Relaxed point defects in ZrHf2Se6 (P-3m1)

Each is one defect in a periodic cell, named by the atoms that it adds and removes. Nearby atoms may have rearranged, and its site needn't be the most stable one. Unless it was free, the lattice is the bulk crystal's, which may come from another functional.

One interstitial Hf atom (Hf15Se42Zr7, charge +1, atomic moments summing to 0.6 μB), relaxed in r2SCAN+rVV10:
64
Lattice="-7.5318 -6.5227 0 1.883 -9.7841 0 -3.7659 0 19.0669" pbc="T T T"
Zr -1.816 -9.776 0.005
Zr -7.491 -6.49 0.016
Zr 0.027 -6.507 0.001
Se -3.723 -10.879 1.592
Se 0.051 -10.86 1.607
Se -5.574 -7.619 1.64
Se -1.854 -7.591 1.576
Se -3.712 -4.353 1.649
Se 0.043 -4.316 1.596
Se -5.644 -14.085 1.657
Hf -5.634 -5.422 3.074
Se -3.808 -13.036 4.694
Se -5.667 -9.755 4.735
Se -1.902 -9.79 4.72
Se -7.534 -6.496 4.687
Se -3.771 -6.542 4.689
Se -0.001 -6.525 4.738
Se -1.916 -3.258 4.721
Hf -7.567 -10.868 6.272
Hf -3.793 -10.808 6.282
Hf -5.69 -7.641 6.336
Hf -1.862 -7.618 6.281
Hf -3.78 -4.363 6.286
Hf -1.976 -1.131 6.295
Hf -5.703 -14.113 6.36
Se -5.65 -11.953 7.827
Se -7.569 -8.698 7.827
Se -3.774 -8.691 7.835
Se -0.024 -8.722 7.833
Se -5.654 -5.435 7.826
Se -1.901 -5.448 7.826
Se -3.787 -2.184 7.831
Se -5.674 -14.146 11.113
Se -7.558 -10.879 11.11
Se -3.792 -10.88 11.111
Se -9.436 -7.621 11.105
Se -5.671 -7.627 11.106
Se -1.906 -7.624 11.104
Se -3.789 -4.357 11.116
Hf -7.565 -15.24 12.663
Hf -5.681 -11.976 12.661
Hf -7.56 -8.711 12.663
Hf -3.79 -8.712 12.663
Hf -5.677 -5.46 12.66
Hf -1.909 -5.46 12.662
Hf -3.791 -2.184 12.662
Se -7.562 -13.074 14.212
Se -9.448 -9.811 14.206
Se -5.68 -9.805 14.208
Se -1.916 -9.804 14.217
Se -7.568 -6.542 14.212
Se -3.797 -6.545 14.213
Se -5.68 -3.286 14.201
Se -9.381 -11.935 17.47
Se -5.603 -11.937 17.487
Se -7.511 -8.684 17.485
Se -3.727 -8.675 17.486
Se -9.392 -5.415 17.51
Se -5.596 -5.394 17.481
Se -3.729 -2.142 17.479
Zr -7.479 -12.989 19.034
Zr -7.436 -6.533 18.976
Zr -5.53 -3.195 19.042
Zr -9.37 -9.829 19.064

One interstitial Zr atom (Hf14Se42Zr8, charge +2), loosely relaxed in r2SCAN+rVV10:
64
Lattice="-7.5318 -6.5227 0 1.883 -9.7841 0 -3.7659 0 19.0669" pbc="T T T"
Zr -7.478 -6.47 0.035
Se -5.644 -14.038 1.625
Se -3.717 -10.892 1.561
Se 0.053 -10.865 1.579
Se -5.558 -7.649 1.622
Se -1.855 -7.587 1.565
Se -3.73 -4.34 1.619
Se 0.033 -4.315 1.575
Zr -5.647 -5.433 3.069
Se -3.803 -13.021 4.725
Se -3.768 -6.554 4.723
Se -7.534 -6.508 4.728
Se -1.912 -3.26 4.747
Se -1.893 -9.782 4.754
Se -5.669 -9.75 4.766
Se 0.001 -6.532 4.758
Hf -7.567 -10.881 6.3
Hf -3.799 -10.811 6.311
Hf -1.846 -7.617 6.324
Hf -3.774 -4.371 6.307
Hf -1.989 -1.143 6.335
Hf -5.687 -14.11 6.386
Hf -5.688 -7.65 6.394
Se -5.652 -11.947 7.852
Se -7.575 -8.697 7.851
Se -3.767 -8.687 7.859
Se -0.014 -8.72 7.854
Se -5.653 -5.427 7.852
Se -1.906 -5.441 7.855
Se -3.8 -2.19 7.853
Se -5.675 -14.142 11.1
Se -7.557 -10.88 11.097
Se -3.793 -10.881 11.101
Se -9.44 -7.621 11.103
Se -5.673 -7.622 11.1
Se -1.909 -7.623 11.102
Se -3.791 -4.359 11.103
Hf -7.56 -15.236 12.657
Hf -5.681 -11.974 12.653
Hf -7.558 -8.713 12.653
Hf -3.796 -8.715 12.657
Hf -5.68 -5.454 12.651
Hf -1.91 -5.453 12.653
Hf -3.796 -2.189 12.655
Se -7.565 -13.068 14.206
Se -9.448 -9.807 14.203
Se -5.684 -9.808 14.208
Se -1.916 -9.805 14.206
Se -7.567 -6.546 14.206
Se -3.799 -6.544 14.203
Se -5.684 -3.285 14.201
Se -9.398 -11.961 17.462
Se -5.581 -11.947 17.464
Se -7.511 -8.687 17.47
Se -3.719 -8.693 17.474
Se -9.393 -5.432 17.487
Se -5.615 -5.409 17.455
Se -3.723 -2.135 17.468
Zr -7.467 -12.962 18.954
Zr -9.361 -9.815 19.049
Zr -7.455 -6.527 18.958
Zr -3.771 -6.507 19.035
Zr -5.498 -3.198 19.004
Zr -5.58 -9.762 19.053

One interstitial Zr atom (Hf14Se42Zr8, charge +1, atomic moments summing to 0.6 μB), relaxed in r2SCAN+rVV10:
64
Lattice="-7.5318 -6.5227 0 1.883 -9.7841 0 -3.7659 0 19.0669" pbc="T T T"
Zr -7.483 -6.484 0.032
Se -5.672 -14.066 1.645
Se -3.723 -10.881 1.59
Se 0.048 -10.865 1.596
Se -5.57 -7.649 1.622
Se -1.854 -7.592 1.562
Se -3.684 -4.347 1.628
Se 0.043 -4.318 1.573
Zr -5.635 -5.422 3.071
Se -3.811 -13.01 4.709
Se -5.665 -9.755 4.741
Se -1.903 -9.786 4.738
Se -3.747 -6.557 4.704
Se -7.561 -6.503 4.707
Se -0.001 -6.525 4.747
Se -1.912 -3.254 4.729
Hf -7.567 -10.868 6.281
Hf -3.791 -10.808 6.299
Hf -5.69 -7.634 6.327
Hf -1.866 -7.611 6.301
Hf -3.786 -4.365 6.274
Hf -1.972 -1.128 6.311
Hf -5.701 -14.109 6.362
Se -5.655 -11.953 7.838
Se -7.563 -8.699 7.835
Se -3.783 -8.689 7.845
Se -0.019 -8.719 7.845
Se -5.654 -5.435 7.824
Se -1.907 -5.437 7.835
Se -3.786 -2.192 7.838
Se -5.673 -14.141 11.108
Se -7.555 -10.879 11.109
Se -3.791 -10.881 11.11
Se -9.438 -7.62 11.112
Se -5.673 -7.619 11.108
Se -1.908 -7.621 11.113
Se -3.79 -4.359 11.112
Hf -7.558 -15.235 12.664
Hf -5.678 -11.974 12.662
Hf -7.557 -8.712 12.663
Hf -3.797 -8.715 12.664
Hf -5.679 -5.452 12.66
Hf -1.909 -5.451 12.662
Hf -3.795 -2.189 12.663
Se -7.563 -13.068 14.212
Se -9.447 -9.804 14.208
Se -5.682 -9.807 14.212
Se -1.914 -9.804 14.209
Se -7.565 -6.545 14.212
Se -3.799 -6.544 14.208
Se -5.682 -3.284 14.208
Se -9.37 -11.941 17.458
Se -5.614 -11.939 17.477
Se -7.504 -8.685 17.475
Se -3.724 -8.69 17.478
Se -9.393 -5.415 17.509
Se -5.598 -5.402 17.468
Se -3.729 -2.136 17.479
Zr -7.48 -13.001 19.049
Zr -9.368 -9.832 19.047
Zr -7.439 -6.536 18.971
Zr -3.73 -6.517 19.047
Zr -5.54 -3.202 19.023
Zr -5.583 -9.782 19.063
